Relaxed structures from a DFT study of interstitial O near the interface of amorphous HfO2 on amorphous InGaZn4O7

They can include metastable forms and reference structures, such as a clean host or a free molecule. Learned potentials proposed many of the starting structures, and made any amorphous part.

A periodic cell (Ga11Hf40In11O158Zn44, charge -2), relaxed in r2SCAN:
264
Lattice="11 0 0 0 11 0 0 0 26.5684" pbc="T T T"
O 4.372 8.613 0.172
O 10.948 7.111 0.537
O 2.931 6.494 0.698
In 1.438 2.497 0.849
O 9.72 9.487 0.848
O 6.769 8.955 0.914
Zn 7.342 7.094 1.098
Zn 0.173 10.755 1.055
O 6.172 5.533 1.329
Zn 5.908 1.77 1.407
O 1.28 4.467 1.482
Zn 2.849 8.361 1.486
O 5.15 10.964 1.526
O 1.839 9.94 1.615
In 7.995 10.494 1.574
O 10.854 1.555 2.036
Zn 4.43 6.03 1.976
Zn 3.322 0.058 2.176
Zn 10.17 7.921 2.155
O 7.808 1.419 2.324
O 2.619 1.86 2.483
Zn 5.536 9.139 2.494
O 5.423 3.201 2.597
O 8.902 4.111 2.689
Zn 6.924 4.355 2.706
Ga 9.3 2.345 2.788
O 8.434 7.247 2.772
O 4.253 7.797 2.909
Zn 1.486 5.174 3.218
O 3.467 5.411 3.621
O 0.129 6.512 3.648
O 7.053 9.948 3.575
Zn 0.991 1.84 3.724
In 3.747 3.205 3.738
O 10.262 9.177 3.901
O 4.001 10.594 4.029
In 9.052 5.712 4.12
Zn 5.806 0.236 4.383
O 1.729 3.528 4.449
O 9.972 1.876 4.527
Zn 8.221 8.694 4.451
O 7.095 4.883 4.632
Ga 3.633 7.034 4.633
O 2.205 8.352 4.591
Zn 10.155 10.935 4.737
Ga 0.412 7.965 4.76
O 5.038 2.061 5.045
O 1.278 0.294 5.1
Ga 2.753 10.031 5.181
Zn 6.378 3.361 5.489
O 8.294 7.203 5.661
O 5.068 7.378 5.735
Zn 1.064 4.707 5.924
O 10.061 4.966 5.854
Zn 9.578 3.076 6.115
Zn 6.545 6.141 6.116
O 8.912 10.383 6.117
O 2.407 6.105 6.274
O 6.032 10.844 6.379
Ga 1.195 1.362 6.644
O 0.106 7.947 6.569
O 7.786 2.42 6.729
Zn 4.696 1.296 6.779
Zn 5.38 8.985 6.773
Ga 7.709 0.5 6.949
O 0.485 3.014 6.922
O 5.342 4.495 6.883
O 3.325 9.5 6.892
In 9.476 6.595 7.329
O 2.865 1.136 7.391
Zn 10.239 9.579 7.401
Zn 3.725 5.323 7.521
Zn 2.012 7.688 7.564
O 0.075 0.351 7.701
O 7.62 5.55 7.939
In 6.572 3.67 8.431
O 6.366 8.362 8.365
O 5.246 2.01 8.509
Ga 2.703 10.485 8.477
Zn 0.676 3.88 8.726
O 10.728 5.568 8.68
O 7.717 0.278 8.759
O 9.428 8.397 8.76
O 1.445 9.152 8.8
O 2.629 4.176 8.903
O 3.508 6.939 8.863
Zn 3.352 2.393 9.236
Ga 0.257 0.939 9.449
Zn 4.669 8.385 9.522
In 6.753 6.483 9.605
O 4.218 10.279 9.604
Zn 5.776 0.565 9.675
O 2.065 0.81 9.83
O 10.7 2.611 9.824
In 7.753 9.353 9.835
O 5.353 4.926 10.023
Zn 8.308 1.388 10.427
O 7.376 3.136 10.375
Ga 10.373 5.926 10.426
In 0.003 8.966 10.358
O 10.115 10.89 10.378
In 3.281 5.563 10.491
O 8.505 6.117 10.783
O 6.108 8.018 10.883
O 4.116 2.138 11.046
O 0.665 7.107 10.976
O 6.976 10.997 11.12
Zn 5.604 3.418 11.411
O 9.029 8.863 11.527
In 3.325 0.041 11.562
Zn 8.472 4.272 11.595
O 10.476 4.561 11.675
Zn 10.828 2.644 11.804
O 1.583 9.831 11.928
O 2.323 4.637 12.121
O 3.744 6.954 12.102
Zn 2.123 8.013 12.235
O 9.118 1.65 12.28
Zn 9.414 10.678 12.257
Zn 2.799 2.727 12.452
Zn 8.368 7.303 12.464
O 4.754 9.793 12.521
Ga 5.215 7.976 12.673
O 1.069 1.839 13.005
Zn 6.388 10.841 12.971
Zn 0.403 5.52 13.147
O 5.146 4.083 13.19
O 6.685 7.014 13.358
O 3.745 0.993 13.458
O 8.173 4.093 13.468
Zn 3.505 5.213 13.655
O 1.229 7.262 13.735
O 6.557 1.675 13.761
O 9.64 6.544 13.75
Zn 1.082 10.806 13.808
Ga 8.314 2.319 13.874
O 10.156 10.145 13.926
Zn 6.581 5.085 13.989
Zn 10.414 8.238 14.291
O 7.18 9.717 14.372
O 2.975 3.259 14.46
O 4.779 8.209 14.599
Zn 4.161 10.145 14.573
Hf 4.826 2.253 14.699
O 10.891 4.224 14.667
O 2.329 9.677 14.889
Hf 1.142 2.708 15
O 9.379 1.562 15.192
O 3.084 5.887 15.454
Hf 6.593 7.851 15.471
Hf 8.71 10.456 15.472
Hf 9.489 5.497 15.565
O 7.343 5.906 15.601
Hf 1.947 7.592 15.59
O 1.012 0.851 15.658
O 8.738 8.19 15.769
O 4.671 0.68 16.01
O 0.321 8.999 16.041
O 5.155 3.806 16.051
O 0.277 6.597 16.179
O 8.351 3.869 16.253
O 7.392 0.771 16.418
O 1.835 3.39 16.827
Hf 1.611 10.382 16.94
O 5.463 6.572 17.001
O 6.031 9.125 17.002
Hf 3.413 4.693 17.089
Hf 8.77 2.174 17.216
O 2.858 8.715 17.174
O 9.264 10.077 17.295
Hf 6.658 4.79 17.391
Hf 10.107 8.057 17.435
O 9.305 6.135 17.518
Hf 5.847 0.119 17.604
O 10.27 3.649 18.145
Hf 4.507 7.934 18.098
O 2.101 0.866 18.169
O 10.243 1.167 18.281
O 3.025 6.265 18.335
O 7.314 2.958 18.369
Hf 0.926 2.401 18.545
O 4.891 4.278 18.485
O 0.407 9.506 18.526
O 4.65 9.921 18.848
O 7.469 0.307 18.939
O 7.42 5.776 19.075
O 8.888 8.474 19.102
O 5.115 1.518 19.187
O 2.32 3.851 19.282
Hf 9.42 5.103 19.323
O 0.39 6.952 19.348
Hf 9.339 10.575 19.358
O 5.526 7.507 19.819
Hf 4.197 3.245 20.065
Hf 1.828 5.706 20.123
Hf 7.191 1.96 20.298
Hf 7.596 7.58 20.3
Hf 1.017 8.77 20.304
O 0.641 2.026 20.549
O 8.574 3.638 20.512
O 2.375 10.308 20.513
Hf 4.331 10.954 20.494
O 8.985 1.114 20.745
O 10.924 4.709 20.762
O 2.675 7.587 20.753
O 8.97 6.39 21.046
O 10.824 10.315 20.981
O 5.877 3.376 21.136
O 3.334 1.65 21.167
O 3.616 5.073 21.202
O 8.254 9.525 21.314
O 6.137 0.493 21.398
Hf 9.993 2.68 21.574
Hf 4.642 7.329 21.656
Hf 1.581 0.691 21.804
O 4.678 9.427 21.848
O 10.946 7.986 22.057
O 6.653 7.936 22.172
O 1.401 5.915 22.356
Hf 10.231 5.864 22.522
O 7.838 2.444 22.709
O 5.739 5.833 22.669
Hf 9.804 9.817 22.743
Hf 6.559 10.004 22.67
O 10.832 1.132 22.926
O 1.774 3.295 23
Hf 6.556 4.018 22.98
O 1.693 9.737 22.967
O 10.303 3.888 23.217
Hf 3.008 4.71 23.159
O 3.569 7.237 23.388
Hf 1.548 7.739 23.401
O 8.263 5.418 23.502
O 8.245 10.81 23.601
O 4.635 3.46 23.655
O 8.834 8.178 23.742
O 2.33 1.012 23.774
Hf 7.083 7.038 24.086
O 5.699 0.584 24.251
Hf 0.549 2.46 24.465
O 10.996 6.701 24.482
O 6.024 8.86 24.514
Hf 7.76 1.462 24.651
O 10.776 9.631 24.656
Hf 4.044 1.867 24.855
Zn 9.126 4.09 24.919
O 2.514 5.616 24.927
O 7.16 3.524 25.002
Hf 1.811 10.422 24.955
O 9.546 2.06 25.116
O 5.582 6.105 25.289
O 2.145 8.409 25.254
Hf 3.895 7.161 25.494
O 2.375 2.869 25.612
Hf 9.856 8.079 25.597
O 10.979 4.086 25.754
O 3.632 10.995 25.753
O 8.183 7.006 25.909
O 0.802 0.836 26.058
Hf 5.538 10.167 26.052
O 7.245 0.389 26.346
Zn 5.882 4.378 26.266
O 5.058 2.597 26.404
Hf 1.089 5.629 26.402

A periodic cell (Ga11Hf40In11O158Zn44), relaxed in r2SCAN:
264
Lattice="11 0 0 0 11 0 0 0 26.5684" pbc="T T T"
O 4.378 8.61 0.15
O 10.943 7.107 0.554
O 2.942 6.471 0.67
In 1.461 2.501 0.851
O 6.771 8.962 0.91
O 9.712 9.487 0.872
Zn 7.337 7.101 1.112
Zn 0.155 10.771 1.059
O 6.174 5.542 1.32
Zn 5.904 1.783 1.42
O 1.282 4.465 1.483
Zn 2.852 8.357 1.461
O 1.852 9.952 1.52
O 5.163 10.971 1.529
In 7.988 10.505 1.583
O 10.857 1.559 2.031
Zn 4.426 6.014 1.968
Zn 3.322 0.05 2.163
Zn 10.173 7.925 2.175
O 7.8 1.431 2.325
O 2.627 1.853 2.478
Zn 5.537 9.135 2.5
O 5.412 3.228 2.582
O 8.909 4.118 2.669
Zn 6.933 4.359 2.69
Ga 9.301 2.352 2.777
O 8.43 7.251 2.778
O 4.242 7.795 2.881
Zn 1.48 5.173 3.221
O 3.46 5.413 3.611
O 0.125 6.511 3.649
O 7.05 9.947 3.575
Zn 0.99 1.838 3.719
In 3.744 3.207 3.732
O 10.263 9.175 3.905
O 3.999 10.583 4.018
In 9.06 5.704 4.11
Zn 5.801 0.242 4.367
O 1.73 3.521 4.445
Zn 8.216 8.678 4.43
O 9.967 1.879 4.518
O 7.107 4.882 4.614
Ga 3.627 7.042 4.603
O 2.2 8.355 4.571
Zn 10.15 10.94 4.717
Ga 0.413 7.962 4.762
O 5.043 2.061 5.028
O 1.276 0.296 5.093
Ga 2.745 10.032 5.17
Zn 6.38 3.362 5.46
O 8.294 7.2 5.659
O 5.061 7.38 5.71
Zn 1.065 4.69 5.915
O 10.068 4.963 5.854
Zn 9.578 3.072 6.102
Zn 6.547 6.146 6.081
O 8.918 10.403 6.114
O 2.394 6.101 6.252
O 6.025 10.847 6.373
Ga 1.199 1.354 6.641
O 0.112 7.95 6.573
O 7.783 2.427 6.726
Zn 5.381 8.988 6.729
Zn 4.693 1.302 6.761
Ga 7.703 0.509 6.931
O 0.474 2.998 6.928
O 5.373 4.508 6.862
O 3.297 9.488 6.888
In 9.49 6.582 7.308
O 2.872 1.133 7.39
Zn 3.737 5.314 7.449
Zn 10.215 9.575 7.375
Zn 2.021 7.684 7.537
O 0.141 0.295 7.721
O 7.656 5.534 7.949
O 6.375 8.359 8.33
In 6.61 3.66 8.399
O 5.255 2.026 8.492
Ga 2.677 10.469 8.47
O 7.722 0.281 8.744
Zn 0.678 3.894 8.715
O 10.714 5.578 8.711
O 3.538 6.919 8.81
O 9.428 8.39 8.757
O 2.639 4.163 8.86
O 1.492 9.082 8.868
Zn 3.347 2.375 9.193
Zn 4.663 8.385 9.441
Ga 0.264 0.942 9.454
Zn 5.775 0.558 9.619
In 6.756 6.484 9.569
O 4.22 10.273 9.586
O 2.071 0.802 9.825
O 10.711 2.618 9.82
In 7.735 9.36 9.798
O 5.386 4.909 10.002
In 10.963 8.946 10.328
Zn 8.3 1.368 10.419
O 7.396 3.13 10.382
In 3.346 5.534 10.409
Ga 10.27 5.923 10.431
O 10.12 10.893 10.385
O 6.098 8.022 10.84
O 8.436 6.141 10.855
O 4.103 2.123 11.031
O 6.933 0 11.094
O 0.544 7.09 11.1
Zn 5.613 3.374 11.352
In 3.351 0.029 11.523
O 8.966 8.88 11.499
Zn 8.416 4.293 11.626
O 10.423 4.577 11.722
Zn 10.791 2.656 11.787
O 1.589 9.854 11.906
O 2.34 4.634 12.031
O 3.739 6.947 12.023
Zn 2.154 8.056 12.137
O 9.106 1.628 12.282
Zn 9.43 10.65 12.251
Zn 2.775 2.702 12.381
Zn 8.301 7.402 12.538
Ga 5.196 7.976 12.548
O 4.721 9.757 12.561
Zn 0.689 5.624 12.839
Zn 6.385 10.793 12.939
O 1.062 1.854 12.967
O 5.154 4.042 13.132
O 6.546 7.049 13.416
O 3.728 0.948 13.466
O 8.12 4.131 13.527
Zn 3.507 5.125 13.611
O 6.538 1.629 13.746
O 1.441 7.246 13.728
Zn 1.051 10.877 13.69
Ga 8.264 2.303 13.834
O 9.527 6.692 13.875
O 10.216 9.989 13.877
Zn 6.462 5.116 13.986
Zn 10.748 8.13 14.325
O 7.159 9.605 14.291
O 3.014 3.236 14.368
Zn 4.089 10.285 14.611
Hf 4.834 2.249 14.677
O 0.418 4.8 14.697
O 4.523 8.247 14.72
O 10.431 3.658 14.754
O 2.189 9.762 14.901
Hf 1.22 2.679 15.006
O 9.213 1.473 15.167
Hf 9.251 5.305 15.349
O 3.13 5.789 15.41
Hf 2.582 7.742 15.408
Hf 8.741 10.336 15.383
Hf 6.504 7.872 15.534
O 1.002 0.876 15.611
O 7.272 5.925 15.617
O 4.779 0.713 16.026
O 5.12 3.798 16.018
O 0.645 7.911 16.148
O 8.461 8.353 16.133
O 8.145 3.779 16.23
O 7.545 0.426 16.616
O 10.274 9.995 16.605
O 1.874 3.316 16.826
Hf 1.323 10.277 16.886
O 5.356 6.557 17.017
O 5.859 9.099 17.028
Hf 3.403 4.672 17.104
O 9.786 6.028 17.137
Hf 8.724 2.09 17.199
O 2.895 8.783 17.194
Hf 6.591 4.713 17.383
Hf 10.103 8.035 17.467
Hf 5.834 0.069 17.694
O 1.928 0.709 18.098
O 10.237 3.521 18.067
Hf 4.455 7.92 18.2
O 10.119 1.03 18.297
O 7.229 2.826 18.33
O 2.962 6.229 18.325
Hf 0.887 2.314 18.533
O 4.868 4.249 18.494
O 0.345 9.376 18.64
O 7.662 5.804 18.754
O 8.757 8.654 18.932
O 4.701 9.874 18.984
O 7.436 0.235 19.076
O 5.066 1.485 19.225
Hf 9.546 5.111 19.197
O 2.28 3.795 19.259
O 0.26 6.825 19.321
Hf 9.326 10.607 19.575
O 5.616 7.411 19.839
Hf 4.16 3.224 20.094
Hf 1.817 5.665 20.102
Hf 7.179 1.972 20.326
Hf 7.643 7.686 20.304
O 8.624 3.627 20.381
Hf 1.049 8.767 20.385
O 0.595 1.987 20.525
O 2.728 7.565 20.63
O 2.369 10.308 20.574
Hf 4.33 10.962 20.575
O 10.917 4.665 20.754
O 8.957 1.113 20.861
O 8.955 6.396 20.949
O 5.874 3.407 21.116
O 10.848 10.333 21.055
O 3.304 1.665 21.192
O 3.564 5.006 21.202
O 8.322 9.506 21.302
O 6.125 0.521 21.465
Hf 9.979 2.736 21.581
Hf 4.667 7.357 21.677
Hf 1.556 0.713 21.848
O 4.685 9.426 21.9
O 10.932 7.973 22.069
O 6.685 7.969 22.171
O 1.386 5.928 22.322
Hf 10.196 5.888 22.482
O 7.843 2.527 22.679
O 5.724 5.868 22.661
Hf 6.566 10.025 22.727
Hf 9.86 9.857 22.853
O 10.816 1.142 22.959
O 1.716 3.247 22.963
Hf 6.522 4.053 22.979
O 1.614 9.714 23.009
O 10.282 3.931 23.218
Hf 2.94 4.671 23.151
O 8.257 5.474 23.449
O 3.549 7.271 23.372
Hf 1.52 7.702 23.466
O 4.605 3.467 23.637
O 8.258 10.873 23.573
O 2.347 0.985 23.79
O 8.816 8.252 23.789
Hf 7.087 7.062 24.104
O 5.704 0.581 24.252
Hf 0.52 2.464 24.494
O 10.944 6.709 24.483
O 6.031 8.877 24.517
Hf 7.742 1.499 24.663
O 10.76 9.663 24.742
Hf 4.043 1.873 24.862
Zn 9.117 4.136 24.912
O 2.447 5.664 24.873
O 7.16 3.567 24.981
Hf 1.82 10.423 25.005
O 9.526 2.087 25.121
O 5.578 6.106 25.269
O 2.13 8.405 25.289
Hf 3.893 7.158 25.483
O 2.376 2.905 25.59
Hf 9.835 8.085 25.646
O 3.64 0.016 25.78
O 10.965 4.099 25.752
O 8.176 6.982 25.916
O 0.8 0.87 26.059
Hf 5.542 10.177 26.071
O 7.265 0.394 26.333
Zn 5.888 4.392 26.274
O 5.084 2.598 26.389
Hf 1.08 5.63 26.414

A periodic cell (Ga11Hf40In11O158Zn44), relaxed in r2SCAN:
264
Lattice="11 0 0 0 11 0 0 0 26.5684" pbc="T T T"
O 4.377 8.61 0.15
O 10.943 7.107 0.554
O 2.942 6.471 0.67
In 1.46 2.502 0.851
O 6.77 8.962 0.911
O 9.712 9.488 0.872
Zn 7.336 7.102 1.112
Zn 0.154 10.771 1.059
O 6.173 5.542 1.32
Zn 5.904 1.783 1.42
O 1.282 4.465 1.483
Zn 2.851 8.357 1.461
O 1.851 9.952 1.52
O 5.162 10.971 1.53
In 7.988 10.505 1.583
O 10.857 1.56 2.031
Zn 4.426 6.015 1.968
Zn 3.321 0.05 2.162
Zn 10.172 7.925 2.175
O 7.8 1.431 2.325
O 2.626 1.854 2.478
Zn 5.536 9.135 2.501
O 5.412 3.228 2.583
O 8.909 4.118 2.669
Zn 6.933 4.359 2.69
Ga 9.301 2.353 2.777
O 8.43 7.251 2.778
O 4.241 7.796 2.881
Zn 1.48 5.173 3.221
O 3.459 5.413 3.611
O 0.125 6.511 3.649
O 7.05 9.948 3.575
Zn 0.99 1.839 3.718
In 3.743 3.208 3.732
O 10.262 9.176 3.906
O 3.999 10.583 4.017
In 9.06 5.704 4.11
Zn 5.801 0.242 4.368
O 1.729 3.521 4.445
Zn 8.215 8.678 4.429
O 9.967 1.879 4.518
O 7.107 4.882 4.614
Ga 3.627 7.042 4.604
O 2.2 8.356 4.571
Zn 10.149 10.94 4.717
Ga 0.412 7.962 4.762
O 5.042 2.061 5.028
O 1.276 0.297 5.093
Ga 2.745 10.032 5.17
Zn 6.38 3.363 5.46
O 8.294 7.201 5.659
O 5.061 7.381 5.71
Zn 1.065 4.691 5.915
O 10.068 4.963 5.854
Zn 9.578 3.072 6.102
Zn 6.547 6.147 6.081
O 8.918 10.404 6.114
O 2.395 6.102 6.251
O 6.025 10.847 6.373
Ga 1.199 1.355 6.64
O 0.112 7.951 6.573
O 7.783 2.427 6.726
Zn 5.381 8.989 6.729
Zn 4.693 1.303 6.762
Ga 7.702 0.509 6.931
O 0.474 2.998 6.928
O 5.373 4.509 6.862
O 3.296 9.489 6.888
In 9.49 6.583 7.308
O 2.872 1.134 7.39
Zn 3.737 5.314 7.449
Zn 10.214 9.575 7.375
Zn 2.021 7.686 7.537
O 0.142 0.295 7.721
O 7.656 5.535 7.949
O 6.375 8.36 8.33
In 6.61 3.661 8.399
O 5.255 2.027 8.492
Ga 2.677 10.47 8.47
O 7.722 0.282 8.745
Zn 0.678 3.894 8.715
O 10.714 5.579 8.711
O 3.539 6.92 8.808
O 9.428 8.391 8.756
O 2.639 4.164 8.86
O 1.492 9.082 8.869
Zn 3.347 2.376 9.193
Zn 4.663 8.385 9.442
Ga 0.264 0.942 9.454
Zn 5.775 0.558 9.619
In 6.756 6.485 9.569
O 4.22 10.274 9.586
O 2.071 0.803 9.825
O 10.711 2.619 9.82
In 7.735 9.36 9.798
O 5.386 4.909 10.002
In 10.962 8.946 10.327
Zn 8.3 1.369 10.419
O 7.396 3.131 10.382
In 3.346 5.535 10.409
Ga 10.27 5.923 10.431
O 10.12 10.894 10.384
O 6.099 8.024 10.84
O 8.436 6.141 10.855
O 4.103 2.124 11.031
O 6.933 0.001 11.094
O 0.543 7.091 11.1
Zn 5.612 3.375 11.352
In 3.351 0.03 11.523
O 8.966 8.881 11.499
Zn 8.416 4.294 11.625
O 10.423 4.577 11.721
Zn 10.791 2.657 11.786
O 1.588 9.856 11.906
O 2.341 4.635 12.032
O 3.739 6.951 12.018
Zn 2.153 8.057 12.136
O 9.106 1.629 12.282
Zn 9.43 10.65 12.25
Zn 2.774 2.702 12.381
Zn 8.301 7.403 12.538
Ga 5.196 7.977 12.548
O 4.72 9.758 12.561
Zn 0.69 5.625 12.838
Zn 6.386 10.793 12.939
O 1.062 1.855 12.967
O 5.154 4.042 13.132
O 6.546 7.05 13.416
O 3.728 0.949 13.467
O 8.12 4.132 13.527
Zn 3.507 5.124 13.613
O 6.538 1.629 13.746
O 1.441 7.247 13.728
Zn 1.051 10.878 13.69
Ga 8.264 2.303 13.834
O 9.526 6.693 13.875
O 10.216 9.99 13.877
Zn 6.462 5.117 13.985
Zn 10.748 8.13 14.325
O 7.159 9.605 14.291
O 3.013 3.236 14.369
Zn 4.088 10.285 14.61
Hf 4.833 2.249 14.678
O 0.417 4.801 14.697
O 4.523 8.247 14.72
O 10.431 3.659 14.754
O 2.189 9.763 14.901
Hf 1.219 2.68 15.006
O 9.213 1.473 15.167
Hf 9.25 5.306 15.349
O 3.129 5.789 15.411
Hf 2.582 7.742 15.408
Hf 8.741 10.336 15.384
Hf 6.504 7.873 15.534
O 1.002 0.877 15.611
O 7.271 5.926 15.616
O 4.779 0.713 16.026
O 5.119 3.798 16.019
O 0.645 7.91 16.148
O 8.46 8.353 16.134
O 8.145 3.78 16.23
O 7.545 0.426 16.616
O 10.275 9.995 16.605
O 1.873 3.317 16.826
Hf 1.323 10.277 16.886
O 5.355 6.557 17.017
O 5.859 9.099 17.028
Hf 3.402 4.672 17.106
O 9.785 6.028 17.138
Hf 8.724 2.091 17.199
O 2.895 8.783 17.194
Hf 6.59 4.714 17.383
Hf 10.103 8.035 17.467
Hf 5.833 0.07 17.694
O 1.927 0.71 18.098
O 10.237 3.521 18.067
Hf 4.455 7.92 18.2
O 10.118 1.031 18.297
O 7.228 2.826 18.329
O 2.962 6.23 18.326
Hf 0.886 2.314 18.533
O 4.868 4.249 18.495
O 0.345 9.377 18.64
O 7.662 5.804 18.754
O 8.757 8.654 18.933
O 4.7 9.874 18.983
O 7.435 0.235 19.077
O 5.065 1.486 19.225
Hf 9.545 5.111 19.197
O 2.28 3.796 19.26
O 0.26 6.825 19.322
Hf 9.326 10.607 19.576
O 5.615 7.412 19.84
Hf 4.16 3.224 20.095
Hf 1.816 5.665 20.103
Hf 7.178 1.972 20.326
Hf 7.642 7.687 20.305
O 8.623 3.628 20.381
Hf 1.048 8.767 20.385
O 0.595 1.987 20.525
O 2.727 7.565 20.632
O 2.368 10.308 20.575
Hf 4.329 10.962 20.575
O 10.917 4.665 20.755
O 8.956 1.113 20.861
O 8.954 6.396 20.949
O 5.873 3.407 21.116
O 10.848 10.333 21.056
O 3.303 1.665 21.192
O 3.564 5.006 21.203
O 8.322 9.507 21.303
O 6.124 0.521 21.465
Hf 9.978 2.737 21.582
Hf 4.667 7.357 21.677
Hf 1.555 0.713 21.848
O 4.685 9.427 21.9
O 10.932 7.973 22.07
O 6.684 7.969 22.171
O 1.385 5.928 22.323
Hf 10.195 5.888 22.482
O 7.843 2.527 22.679
O 5.724 5.868 22.661
Hf 6.566 10.026 22.727
Hf 9.86 9.857 22.853
O 10.816 1.142 22.959
O 1.715 3.246 22.962
Hf 6.521 4.053 22.979
O 1.613 9.714 23.01
O 10.282 3.931 23.219
Hf 2.939 4.67 23.151
O 8.256 5.474 23.45
O 3.549 7.272 23.373
Hf 1.52 7.702 23.466
O 4.605 3.467 23.637
O 8.258 10.873 23.574
O 2.346 0.985 23.79
O 8.816 8.252 23.789
Hf 7.087 7.062 24.104
O 5.704 0.582 24.252
Hf 0.519 2.464 24.494
O 10.944 6.709 24.484
O 6.031 8.877 24.517
Hf 7.741 1.499 24.663
O 10.759 9.664 24.742
Hf 4.043 1.873 24.862
Zn 9.117 4.135 24.912
O 2.446 5.664 24.873
O 7.16 3.567 24.982
Hf 1.819 10.423 25.005
O 9.525 2.087 25.122
O 5.577 6.107 25.269
O 2.129 8.405 25.29
Hf 3.892 7.158 25.483
O 2.376 2.905 25.59
Hf 9.834 8.085 25.646
O 3.64 0.016 25.78
O 10.964 4.099 25.752
O 8.175 6.983 25.916
O 0.8 0.87 26.059
Hf 5.541 10.177 26.071
O 7.264 0.394 26.333
Zn 5.887 4.392 26.275
O 5.083 2.599 26.389
Hf 1.079 5.63 26.414
